Relaxed structures from a DFT study of these cases:
- MoO2Cl2 adsorbed on a full inhibitor layer of bis(dimethylamino)dimethylsilane (bound by SiMe2(NMe2)2 → SiC4H12N* + C2H6N*; 1.1 per nm²), less one molecule per cell, on bare TiN(100)
- the reaction MoO2Cl2 → MoO2Cl* + Cl* at a full inhibitor layer of bis(dimethylamino)dimethylsilane (bound by SiMe2(NMe2)2 → SiC4H12N* + C2H6N*; 1.1 per nm²), less one molecule per cell, on bare TiN(100)
- the reaction MoO2Cl2 → MoO2Cl* + Cl* at a full inhibitor layer of bis(dimethylamino)dimethylsilane (bound by SiMe2(NMe2)2 → SiC4H12N* + C2H6N*; 1.1 per nm²) on bare TiN(100)
- MoO2Cl2 adsorbed on a full inhibitor layer of bis(dimethylamino)dimethylsilane (bound by SiMe2(NMe2)2 → SiC4H12N* + C2H6N*; 1.1 per nm²) on bare TiN(100)

They can include metastable forms and reference structures, such as a clean host or a free molecule. Learned potentials proposed many of the starting structures, and made any amorphous part.

A slab (C12Cl2H36MoN84O2Si2Ti80), relaxed in r2SCAN+rVV10 with the first 80 atoms held:
219
Lattice="13.3585 0 0 0 13.3585 0 0 0 25" pbc="T T F"
N 0 0 6
N 6.679 0 6
Ti 4.676 0.668 6
Ti 11.355 0.668 6
N 2.672 1.336 6
N 9.351 1.336 6
Ti 0.668 2.004 6
Ti 7.347 2.004 6
N 5.343 2.672 6
N 12.023 2.672 6
Ti 3.34 3.34 6
Ti 10.019 3.34 6
N 1.336 4.008 6
N 8.015 4.008 6
Ti 6.011 4.676 6
Ti 12.691 4.676 6
N 4.008 5.343 6
N 10.687 5.343 6
Ti 2.004 6.011 6
Ti 8.683 6.011 6
N 0 6.679 6
N 6.679 6.679 6
Ti 4.676 7.347 6
Ti 11.355 7.347 6
N 2.672 8.015 6
N 9.351 8.015 6
Ti 0.668 8.683 6
Ti 7.347 8.683 6
N 5.343 9.351 6
N 12.023 9.351 6
Ti 3.34 10.019 6
Ti 10.019 10.019 6
N 1.336 10.687 6
N 8.015 10.687 6
Ti 6.011 11.355 6
Ti 12.691 11.355 6
N 4.008 12.023 6
N 10.687 12.023 6
Ti 2.004 12.691 6
Ti 8.683 12.691 6
Ti 0 0 8.112
Ti 6.679 0 8.112
N 4.676 0.668 8.112
N 11.355 0.668 8.112
Ti 2.672 1.336 8.112
Ti 9.351 1.336 8.112
N 0.668 2.004 8.112
N 7.347 2.004 8.112
Ti 5.343 2.672 8.112
Ti 12.023 2.672 8.112
N 3.34 3.34 8.112
N 10.019 3.34 8.112
Ti 1.336 4.008 8.112
Ti 8.015 4.008 8.112
N 6.011 4.676 8.112
N 12.691 4.676 8.112
Ti 4.008 5.343 8.112
Ti 10.687 5.343 8.112
N 2.004 6.011 8.112
N 8.683 6.011 8.112
Ti 0 6.679 8.112
Ti 6.679 6.679 8.112
N 4.676 7.347 8.112
N 11.355 7.347 8.112
Ti 2.672 8.015 8.112
Ti 9.351 8.015 8.112
N 0.668 8.683 8.112
N 7.347 8.683 8.112
Ti 5.343 9.351 8.112
Ti 12.023 9.351 8.112
N 3.34 10.019 8.112
N 10.019 10.019 8.112
Ti 1.336 10.687 8.112
Ti 8.015 10.687 8.112
N 6.011 11.355 8.112
N 12.691 11.355 8.112
Ti 4.008 12.023 8.112
Ti 10.687 12.023 8.112
N 2.004 12.691 8.112
N 8.683 12.691 8.112
N 0.002 0 10.25
Ti 11.394 0.657 10.205
N 2.679 1.335 10.244
N 9.364 1.337 10.233
Ti 0.669 1.989 10.228
Ti 7.335 1.987 10.222
N 5.337 2.671 10.23
N 12.027 2.672 10.237
Ti 3.327 3.352 10.215
Ti 10.032 3.357 10.223
N 8.008 4.009 10.226
Ti 5.979 4.676 10.209
Ti 12.696 4.682 10.243
N 4.012 5.344 10.238
N 10.693 5.342 10.236
Ti 8.712 6.021 10.219
N 0.012 6.673 10.247
N 6.675 6.681 10.231
Ti 11.351 7.331 10.246
Ti 4.649 7.366 10.208
N 9.337 8.021 10.228
Ti 0.682 8.667 10.209
Ti 7.302 8.7 10.212
N 12.025 9.354 10.237
Ti 3.375 9.993 10.215
Ti 10.015 10.009 10.218
N 1.345 10.681 10.237
N 8.012 10.688 10.231
Ti 6.006 11.352 10.231
Ti 12.699 11.377 10.207
N 10.68 12.025 10.234
Ti 1.974 12.698 10.213
Ti 8.658 12.7 10.224
N 6.675 13.353 10.239
Ti 4.695 0.666 10.252
N 1.334 4.006 10.274
Ti 2.034 6.007 10.286
N 2.665 8.021 10.252
N 5.339 9.355 10.251
N 4 12.019 10.251
Ti 2.58 1.339 12.224
Ti 9.364 1.361 12.216
Ti 12.048 2.654 12.227
Ti 5.384 2.765 12.236
Ti 8.021 4.006 12.201
Ti 0.025 6.67 12.232
Ti 6.674 6.654 12.207
Ti 9.276 8.063 12.219
Ti 12.029 9.432 12.212
Ti 1.321 10.691 12.217
Ti 8.011 10.687 12.22
Ti 3.986 11.947 12.227
Ti 10.664 12.032 12.22
N 11.348 0.668 12.346
N 0.658 1.984 12.329
N 3.349 3.31 12.314
N 6.048 4.677 12.323
Ti 10.616 5.236 12.315
N 1.975 6.04 12.345
N 8.667 6.022 12.338
N 4.692 7.353 12.256
N 0.635 8.701 12.321
N 6.006 11.361 12.341
N 2.014 12.681 12.347
Ti 6.8 13.342 12.313
N 7.353 2.013 12.357
N 10.017 3.316 12.392
Ti 1.362 4.015 12.437
N 12.681 4.675 12.367
Ti 3.982 5.352 12.446
N 7.346 8.686 12.358
N 3.335 10.029 12.377
N 10.016 10.026 12.376
N 12.68 11.339 12.351
N 8.707 12.691 12.39
Ti 2.664 8.048 12.525
Ti 5.364 9.328 12.613
Ti 13.349 13.322 12.556
N 4.665 0.668 12.665
N 11.335 7.367 12.703
Si 4.99 0.801 14.379
O 4.197 5.418 14.364
Si 11.156 7.116 14.423
O 2.449 7.849 14.377
H 5.613 3.344 14.502
Mo 2.458 5.962 14.469
N 5.332 9.125 14.548
N 13.349 13.256 14.512
N 6.632 0.109 14.624
N 10.481 5.467 14.645
H 6.867 7.683 14.58
H 8.987 8.463 14.719
H 1.078 11.471 14.734
H 12.568 1.816 14.801
H 7.614 1.977 14.82
H 8.463 6.118 14.803
H 6.034 11.438 14.81
Cl 1.351 3.818 14.922
H 12.311 4.425 14.896
H 3.611 10.258 14.948
H 8.645 0.548 15.037
C 5.033 2.56 15.009
H 8.709 4.373 14.96
H 4.019 2.954 15.097
H 0.026 6.292 15.058
H 0.024 8.066 15.099
H 7.742 11.749 15.105
H 3.584 12.219 15.147
H 2.731 0.396 15.242
C 7.653 0.974 15.236
H 10.847 3.474 15.174
C 9.127 5.36 15.205
C 6.082 8.088 15.229
C 9.969 8.345 15.195
H 10.427 9.338 15.213
C 12.634 0.854 15.318
C 11.312 4.455 15.317
C 12.785 7.178 15.318
C 0.315 12.066 15.253
C 6.728 12.143 15.256
H 12.799 11.408 15.409
C 3.706 13.276 15.392
H 5.428 7.266 15.546
C 4.359 9.669 15.479
H 11.603 0.528 15.551
H 5.455 2.523 16.019
H 3.824 8.868 15.998
H 6.587 8.482 16.127
H 9.768 8.043 16.228
H 4.841 10.302 16.241
H 0.727 12.303 16.245
H 7.526 1.03 16.324
H 13.144 1.044 16.273
H 9.147 5.441 16.299
H 6.552 12.205 16.337
H 11.386 4.643 16.395
H 12.663 7.113 16.404
H 3.948 13.336 16.458
Cl 2.64 6.199 16.857

A slab (C12Cl2H36MoN84O2Si2Ti80), relaxed in r2SCAN+rVV10 with the first 80 atoms held:
219
Lattice="13.3585 0 0 0 13.3585 0 0 0 25" pbc="T T F"
N 0 0 6
N 6.679 0 6
Ti 4.676 0.668 6
Ti 11.355 0.668 6
N 2.672 1.336 6
N 9.351 1.336 6
Ti 0.668 2.004 6
Ti 7.347 2.004 6
N 5.343 2.672 6
N 12.023 2.672 6
Ti 3.34 3.34 6
Ti 10.019 3.34 6
N 1.336 4.008 6
N 8.015 4.008 6
Ti 6.011 4.676 6
Ti 12.691 4.676 6
N 4.008 5.343 6
N 10.687 5.343 6
Ti 2.004 6.011 6
Ti 8.683 6.011 6
N 0 6.679 6
N 6.679 6.679 6
Ti 4.676 7.347 6
Ti 11.355 7.347 6
N 2.672 8.015 6
N 9.351 8.015 6
Ti 0.668 8.683 6
Ti 7.347 8.683 6
N 5.343 9.351 6
N 12.023 9.351 6
Ti 3.34 10.019 6
Ti 10.019 10.019 6
N 1.336 10.687 6
N 8.015 10.687 6
Ti 6.011 11.355 6
Ti 12.691 11.355 6
N 4.008 12.023 6
N 10.687 12.023 6
Ti 2.004 12.691 6
Ti 8.683 12.691 6
Ti 0 0 8.112
Ti 6.679 0 8.112
N 4.676 0.668 8.112
N 11.355 0.668 8.112
Ti 2.672 1.336 8.112
Ti 9.351 1.336 8.112
N 0.668 2.004 8.112
N 7.347 2.004 8.112
Ti 5.343 2.672 8.112
Ti 12.023 2.672 8.112
N 3.34 3.34 8.112
N 10.019 3.34 8.112
Ti 1.336 4.008 8.112
Ti 8.015 4.008 8.112
N 6.011 4.676 8.112
N 12.691 4.676 8.112
Ti 4.008 5.343 8.112
Ti 10.687 5.343 8.112
N 2.004 6.011 8.112
N 8.683 6.011 8.112
Ti 0 6.679 8.112
Ti 6.679 6.679 8.112
N 4.676 7.347 8.112
N 11.355 7.347 8.112
Ti 2.672 8.015 8.112
Ti 9.351 8.015 8.112
N 0.668 8.683 8.112
N 7.347 8.683 8.112
Ti 5.343 9.351 8.112
Ti 12.023 9.351 8.112
N 3.34 10.019 8.112
N 10.019 10.019 8.112
Ti 1.336 10.687 8.112
Ti 8.015 10.687 8.112
N 6.011 11.355 8.112
N 12.691 11.355 8.112
Ti 4.008 12.023 8.112
Ti 10.687 12.023 8.112
N 2.004 12.691 8.112
N 8.683 12.691 8.112
N 0.001 0 10.248
Ti 11.394 0.656 10.203
N 2.679 1.334 10.242
N 9.365 1.339 10.233
Ti 0.666 1.988 10.223
Ti 7.337 1.987 10.222
N 5.337 2.671 10.229
N 12.025 2.674 10.236
Ti 3.32 3.348 10.207
Ti 10.029 3.36 10.227
N 8.012 4.012 10.229
Ti 5.988 4.671 10.211
Ti 12.703 4.683 10.238
N 4.016 5.341 10.23
N 10.697 5.343 10.248
Ti 8.714 6.028 10.232
N 6.673 6.68 10.231
Ti 4.646 7.368 10.208
N 9.334 8.023 10.219
Ti 0.688 8.662 10.209
Ti 7.306 8.698 10.215
N 12.027 9.354 10.239
Ti 3.372 9.997 10.21
Ti 10.012 10.004 10.221
N 1.345 10.682 10.235
N 8.012 10.689 10.23
Ti 6.006 11.351 10.231
Ti 12.7 11.379 10.204
N 10.68 12.024 10.235
Ti 1.972 12.702 10.214
Ti 8.659 12.703 10.225
N 6.675 13.353 10.239
Ti 4.696 0.668 10.254
N 1.335 4.008 10.275
Ti 2.028 6.006 10.277
N 0.009 6.673 10.262
Ti 11.343 7.335 10.263
N 2.667 8.019 10.258
N 5.338 9.355 10.253
N 4 12.021 10.25
Ti 2.575 1.347 12.223
Ti 9.364 1.363 12.217
Ti 12.05 2.653 12.222
Ti 5.389 2.763 12.235
Ti 8.027 4.011 12.205
Ti 6.663 6.652 12.207
Ti 9.265 8.06 12.23
Ti 12.043 9.439 12.21
Ti 1.321 10.697 12.213
Ti 8.009 10.693 12.217
Ti 3.986 11.951 12.227
Ti 10.664 12.033 12.219
N 11.349 0.669 12.343
N 0.653 1.975 12.307
N 3.347 3.306 12.296
N 6.039 4.681 12.332
Ti 10.64 5.242 12.332
N 2.014 6.033 12.323
Ti 0.048 6.654 12.263
N 4.685 7.343 12.266
N 0.641 8.704 12.319
N 7.334 8.687 12.346
N 6.005 11.36 12.347
Ti 6.798 13.34 12.314
N 7.354 2.016 12.357
N 10.022 3.32 12.403
N 12.684 4.663 12.355
Ti 3.98 5.33 12.397
N 8.67 6.019 12.361
N 3.33 10.032 12.375
N 10.017 10.031 12.37
N 12.682 11.345 12.352
N 2.012 12.686 12.352
N 8.707 12.692 12.391
Ti 1.351 4.023 12.499
Ti 2.666 8.081 12.548
N 11.349 7.38 12.649
Ti 5.363 9.33 12.595
Ti 13.344 13.321 12.565
N 4.665 0.671 12.671
O 3.991 5.37 14.338
Si 4.998 0.829 14.38
Si 11.01 7.301 14.362
O 2.417 7.79 14.353
H 8.549 8.281 14.412
H 5.675 3.365 14.471
Mo 2.25 5.872 14.452
N 5.29 9.102 14.534
N 13.326 13.265 14.518
N 6.631 0.114 14.627
H 6.639 7.475 14.551
N 10.65 5.577 14.67
H 1.065 11.482 14.739
H 12.421 1.774 14.783
H 7.648 1.962 14.815
H 8.544 5.757 14.83
H 5.995 11.457 14.816
Cl 1.437 3.562 14.895
H 12.692 5.102 14.946
C 9.508 8.289 14.942
H 3.691 10.401 14.918
H 8.65 0.515 15.041
C 5.083 2.598 14.988
H 4.076 3.006 15.085
H 0.04 7.674 15.149
H 9.801 9.333 15.06
H 7.708 11.733 15.111
C 7.667 0.96 15.237
H 11.577 3.772 15.244
H 9.201 4.141 15.159
C 5.899 7.968 15.195
H 12.385 9.097 15.25
H 3.549 12.307 15.218
H 2.74 0.509 15.27
C 12.574 0.835 15.321
C 9.368 5.217 15.292
C 0.33 12.096 15.276
C 6.702 12.148 15.261
C 3.702 0.007 15.427
C 11.723 4.85 15.366
C 12.388 8.007 15.386
H 5.148 7.219 15.475
C 4.342 9.707 15.451
H 12.819 11.451 15.493
H 11.577 0.442 15.596
H 9.271 7.891 15.935
H 3.693 8.949 15.902
H 5.517 2.552 15.993
H 6.438 8.272 16.107
H 0.787 12.361 16.241
H 7.54 1.024 16.325
H 13.099 1.088 16.254
H 4.85 10.25 16.263
H 6.525 12.215 16.342
H 11.738 5.08 16.438
H 9.374 5.422 16.37
H 3.954 0.098 16.489
H 12.23 7.816 16.452
Cl 1.755 6.202 16.758

A slab (C12Cl2H36MoN84O2Si2Ti80), relaxed in r2SCAN+rVV10 with the first 80 atoms held:
219
Lattice="13.3585 0 0 0 13.3585 0 0 0 25" pbc="T T F"
N 0 0 6
N 6.679 0 6
Ti 4.676 0.668 6
Ti 11.355 0.668 6
N 2.672 1.336 6
N 9.351 1.336 6
Ti 0.668 2.004 6
Ti 7.347 2.004 6
N 5.343 2.672 6
N 12.023 2.672 6
Ti 3.34 3.34 6
Ti 10.019 3.34 6
N 1.336 4.008 6
N 8.015 4.008 6
Ti 6.011 4.676 6
Ti 12.691 4.676 6
N 4.008 5.343 6
N 10.687 5.343 6
Ti 2.004 6.011 6
Ti 8.683 6.011 6
N 0 6.679 6
N 6.679 6.679 6
Ti 4.676 7.347 6
Ti 11.355 7.347 6
N 2.672 8.015 6
N 9.351 8.015 6
Ti 0.668 8.683 6
Ti 7.347 8.683 6
N 5.343 9.351 6
N 12.023 9.351 6
Ti 3.34 10.019 6
Ti 10.019 10.019 6
N 1.336 10.687 6
N 8.015 10.687 6
Ti 6.011 11.355 6
Ti 12.691 11.355 6
N 4.008 12.023 6
N 10.687 12.023 6
Ti 2.004 12.691 6
Ti 8.683 12.691 6
Ti 0 0 8.112
Ti 6.679 0 8.112
N 4.676 0.668 8.112
N 11.355 0.668 8.112
Ti 2.672 1.336 8.112
Ti 9.351 1.336 8.112
N 0.668 2.004 8.112
N 7.347 2.004 8.112
Ti 5.343 2.672 8.112
Ti 12.023 2.672 8.112
N 3.34 3.34 8.112
N 10.019 3.34 8.112
Ti 1.336 4.008 8.112
Ti 8.015 4.008 8.112
N 6.011 4.676 8.112
N 12.691 4.676 8.112
Ti 4.008 5.343 8.112
Ti 10.687 5.343 8.112
N 2.004 6.011 8.112
N 8.683 6.011 8.112
Ti 0 6.679 8.112
Ti 6.679 6.679 8.112
N 4.676 7.347 8.112
N 11.355 7.347 8.112
Ti 2.672 8.015 8.112
Ti 9.351 8.015 8.112
N 0.668 8.683 8.112
N 7.347 8.683 8.112
Ti 5.343 9.351 8.112
Ti 12.023 9.351 8.112
N 3.34 10.019 8.112
N 10.019 10.019 8.112
Ti 1.336 10.687 8.112
Ti 8.015 10.687 8.112
N 6.011 11.355 8.112
N 12.691 11.355 8.112
Ti 4.008 12.023 8.112
Ti 10.687 12.023 8.112
N 2.004 12.691 8.112
N 8.683 12.691 8.112
N 0.004 0.005 10.248
Ti 4.694 0.67 10.203
Ti 11.394 0.654 10.201
N 9.359 1.34 10.242
Ti 0.665 1.993 10.226
Ti 7.32 1.997 10.209
N 12.027 2.672 10.237
Ti 3.34 3.347 10.214
Ti 10.03 3.358 10.225
N 8.009 4.007 10.249
Ti 12.698 4.686 10.24
N 4.004 5.348 10.241
N 10.688 5.342 10.246
Ti 1.987 5.996 10.206
Ti 8.685 6.017 10.218
N 0.001 6.679 10.235
N 6.684 6.683 10.249
Ti 4.688 7.349 10.204
Ti 11.355 7.326 10.247
N 2.672 8.016 10.232
N 9.344 8.019 10.236
Ti 0.654 8.677 10.223
Ti 7.311 8.683 10.211
N 12.023 9.357 10.234
Ti 3.387 10.026 10.217
Ti 10.027 10.015 10.219
N 1.344 10.682 10.232
N 8.014 10.687 10.238
Ti 6.001 11.354 10.235
Ti 12.699 11.386 10.206
N 4.005 12.036 10.245
N 10.679 12.028 10.234
Ti 1.981 12.697 10.218
Ti 8.656 12.705 10.231
N 2.678 1.331 10.251
N 5.335 2.659 10.255
N 1.333 4 10.266
Ti 6.005 4.667 10.276
N 5.345 9.353 10.251
N 6.672 13.357 10.255
Ti 2.591 1.36 12.242
Ti 9.374 1.36 12.222
Ti 12.054 2.654 12.23
Ti 0.087 6.665 12.243
Ti 2.674 8.054 12.216
Ti 9.295 8.06 12.221
Ti 12.043 9.431 12.214
Ti 1.324 10.687 12.207
Ti 8.016 10.688 12.223
Ti 10.664 12.035 12.221
N 11.348 0.67 12.339
N 0.664 1.989 12.341
N 7.372 1.991 12.304
N 3.328 3.323 12.272
Ti 8.026 3.993 12.272
N 6.017 4.689 12.288
Ti 10.646 5.234 12.329
Ti 3.956 5.36 12.32
N 2.009 6.038 12.341
N 8.706 6.025 12.309
N 4.649 7.354 12.26
N 3.332 10.016 12.334
N 6.016 11.355 12.331
Ti 3.997 11.933 12.267
N 2.003 12.676 12.324
Ti 6.789 0.002 12.351
Ti 5.317 2.705 12.41
N 10.02 3.319 12.401
Ti 1.336 4.009 12.424
N 12.69 4.679 12.354
Ti 6.702 6.717 12.429
N 0.667 8.698 12.374
N 7.362 8.701 12.378
N 10.026 10.03 12.378
N 12.685 11.348 12.351
N 8.701 12.698 12.395
Ti 5.363 9.308 12.569
Ti 13.355 13.326 12.571
N 11.359 7.372 12.656
N 4.625 0.665 12.759
O 5.541 2.901 14.287
Mo 5.793 4.758 14.316
O 6.664 6.407 14.297
Si 11.375 7.098 14.386
H 4.089 11.13 14.373
Si 4.807 0.358 14.502
H 3.084 8.844 14.507
N 5.188 9.083 14.508
N 13.324 13.28 14.517
N 6.588 0.035 14.649
N 10.696 5.469 14.641
H 0.504 6.482 14.664
H 12.897 1.956 14.756
Cl 1.571 3.993 14.788
H 0.682 11.319 14.779
H 6.305 11.306 14.779
H 7.312 2.015 14.914
H 12.555 4.453 14.877
H 8.684 6.143 14.893
H 9.275 8.393 14.917
C 3.927 12.083 14.895
H 2.857 12.298 14.948
H 7.978 11.858 15.017
H 8.516 0.711 15.132
H 11.094 3.47 15.121
H 8.933 4.421 15.128
C 13.103 7.148 15.102
H 4.012 7.425 15.106
H 0.141 8.166 15.098
C 3.975 8.525 15.072
H 7.207 9.264 15.065
H 10.726 9.357 15.189
C 6.921 12.079 15.219
C 7.476 1.018 15.304
C 12.776 1.011 15.29
C 11.548 4.454 15.282
C 9.376 5.411 15.294
C 10.31 8.349 15.277
C 0.118 12.091 15.315
H 3.296 2.126 15.379
H 11.704 0.864 15.517
C 6.243 8.994 15.501
H 12.505 11.642 15.592
C 4.01 1.417 15.81
H 6.327 7.976 15.897
H 4.25 11.846 15.914
H 13.039 6.811 16.143
H 3.813 8.875 16.101
H 13.306 1.133 16.245
H 10.252 8.094 16.34
H 6.044 9.669 16.347
H 6.788 12.07 16.309
H 0.656 12.299 16.251
H 7.309 1.03 16.388
H 4.725 2.031 16.356
H 11.606 4.616 16.365
H 9.471 5.552 16.377
H 3.468 0.775 16.51
Cl 5.308 4.933 16.615

A slab (C6Cl2H18MoN82O2SiTi80), relaxed in r2SCAN+rVV10 with the first 80 atoms held:
192
Lattice="13.3585 0 0 0 13.3585 0 0 0 22.5" pbc="T T F"
N 0 0 6
N 6.679 0 6
Ti 4.676 0.668 6
Ti 11.355 0.668 6
N 2.672 1.336 6
N 9.351 1.336 6
Ti 0.668 2.004 6
Ti 7.347 2.004 6
N 5.343 2.672 6
N 12.023 2.672 6
Ti 3.34 3.34 6
Ti 10.019 3.34 6
N 1.336 4.008 6
N 8.015 4.008 6
Ti 6.011 4.676 6
Ti 12.691 4.676 6
N 4.008 5.343 6
N 10.687 5.343 6
Ti 2.004 6.011 6
Ti 8.683 6.011 6
N 0 6.679 6
N 6.679 6.679 6
Ti 4.676 7.347 6
Ti 11.355 7.347 6
N 2.672 8.015 6
N 9.351 8.015 6
Ti 0.668 8.683 6
Ti 7.347 8.683 6
N 5.343 9.351 6
N 12.023 9.351 6
Ti 3.34 10.019 6
Ti 10.019 10.019 6
N 1.336 10.687 6
N 8.015 10.687 6
Ti 6.011 11.355 6
Ti 12.691 11.355 6
N 4.008 12.023 6
N 10.687 12.023 6
Ti 2.004 12.691 6
Ti 8.683 12.691 6
Ti 0 0 8.112
Ti 6.679 0 8.112
N 4.676 0.668 8.112
N 11.355 0.668 8.112
Ti 2.672 1.336 8.112
Ti 9.351 1.336 8.112
N 0.668 2.004 8.112
N 7.347 2.004 8.112
Ti 5.343 2.672 8.112
Ti 12.023 2.672 8.112
N 3.34 3.34 8.112
N 10.019 3.34 8.112
Ti 1.336 4.008 8.112
Ti 8.015 4.008 8.112
N 6.011 4.676 8.112
N 12.691 4.676 8.112
Ti 4.008 5.343 8.112
Ti 10.687 5.343 8.112
N 2.004 6.011 8.112
N 8.683 6.011 8.112
Ti 0 6.679 8.112
Ti 6.679 6.679 8.112
N 4.676 7.347 8.112
N 11.355 7.347 8.112
Ti 2.672 8.015 8.112
Ti 9.351 8.015 8.112
N 0.668 8.683 8.112
N 7.347 8.683 8.112
Ti 5.343 9.351 8.112
Ti 12.023 9.351 8.112
N 3.34 10.019 8.112
N 10.019 10.019 8.112
Ti 1.336 10.687 8.112
Ti 8.015 10.687 8.112
N 6.011 11.355 8.112
N 12.691 11.355 8.112
Ti 4.008 12.023 8.112
Ti 10.687 12.023 8.112
N 2.004 12.691 8.112
N 8.683 12.691 8.112
Ti 11.378 0.632 10.213
N 2.672 1.327 10.242
N 9.358 1.335 10.237
Ti 0.661 1.985 10.212
Ti 7.328 1.997 10.23
N 5.339 2.67 10.231
N 12.019 2.667 10.237
Ti 3.346 3.34 10.218
Ti 10.019 3.336 10.213
N 1.331 4.005 10.236
N 8.014 4.008 10.233
Ti 6.002 4.669 10.227
Ti 12.687 4.679 10.214
N 10.686 5.345 10.234
N 4.007 5.356 10.234
Ti 2.005 6.016 10.218
Ti 8.685 6.014 10.215
N 0.005 6.688 10.238
N 6.682 6.68 10.235
Ti 4.693 7.373 10.204
Ti 11.362 7.352 10.213
N 2.666 8.017 10.237
N 9.345 8.023 10.242
Ti 0.647 8.722 10.213
Ti 7.313 8.699 10.216
Ti 3.362 10.015 10.233
Ti 10.054 10.029 10.233
N 8.022 10.684 10.237
Ti 6.005 11.344 10.232
N 4.001 12.026 10.244
Ti 1.968 12.667 10.208
Ti 8.664 12.698 10.223
N 6.677 13.352 10.239
N 0.001 0 10.253
Ti 4.692 0.665 10.258
N 5.341 9.353 10.254
N 12.022 9.354 10.27
N 1.345 10.681 10.254
Ti 12.703 11.361 10.345
N 10.684 12.022 10.268
Ti 2.585 1.376 12.216
Ti 9.355 1.372 12.222
Ti 12.03 2.679 12.225
Ti 5.36 2.768 12.236
Ti 1.335 4.034 12.222
Ti 8.031 4.015 12.222
Ti 10.679 5.334 12.224
Ti 3.985 5.351 12.221
Ti 0.005 6.658 12.225
Ti 6.678 6.663 12.225
Ti 2.679 8.013 12.225
Ti 9.345 8.004 12.223
Ti 8.002 10.666 12.222
Ti 3.988 11.929 12.234
N 11.345 0.691 12.32
N 4.668 7.323 12.323
N 11.344 7.322 12.327
N 0.675 8.657 12.313
N 3.368 10 12.336
N 9.994 9.998 12.346
N 12.642 11.347 12.336
N 6.008 11.354 12.345
N 2.035 12.711 12.291
Ti 6.785 13.351 12.312
N 0.668 2.03 12.354
N 7.348 2.022 12.364
N 3.33 3.345 12.377
N 10.022 3.343 12.386
N 6.01 4.688 12.398
N 12.688 4.68 12.382
N 2.002 6.017 12.386
N 8.686 6.013 12.387
N 7.35 8.674 12.358
Ti 12.015 9.303 12.413
Ti 10.61 12.05 12.389
N 8.679 12.696 12.354
Ti 0.003 0.001 12.536
Ti 1.328 10.673 12.512
N 4.658 0.683 12.637
Ti 5.363 9.317 12.579
Mo 13.028 11.439 14.342
Si 4.893 0.593 14.367
O 1.373 10.718 14.445
O 0.088 13.264 14.438
N 5.293 9.132 14.528
N 6.586 0.071 14.623
H 3.188 9.126 14.692
H 7.396 2.02 14.847
H 5.247 3.098 14.757
H 3.777 11.694 14.755
H 7.364 9.152 14.918
Cl 12.077 9.157 14.883
H 6.105 11.369 14.851
Cl 10.612 12.114 14.882
H 8.543 0.687 15.094
H 7.822 11.787 15.077
H 2.7 13.037 15.091
C 4.673 2.266 15.186
H 3.622 2.564 15.169
H 3.987 7.602 15.196
C 4.072 8.705 15.179
C 3.744 12.717 15.157
C 7.514 1.022 15.261
C 6.433 8.783 15.348
C 6.79 12.111 15.255
H 6.534 7.687 15.465
H 4.988 2.193 16.232
H 4.037 9.041 16.226
H 4.002 12.612 16.216
H 7.351 1.059 16.345
H 6.65 12.175 16.341
H 6.336 9.197 16.363
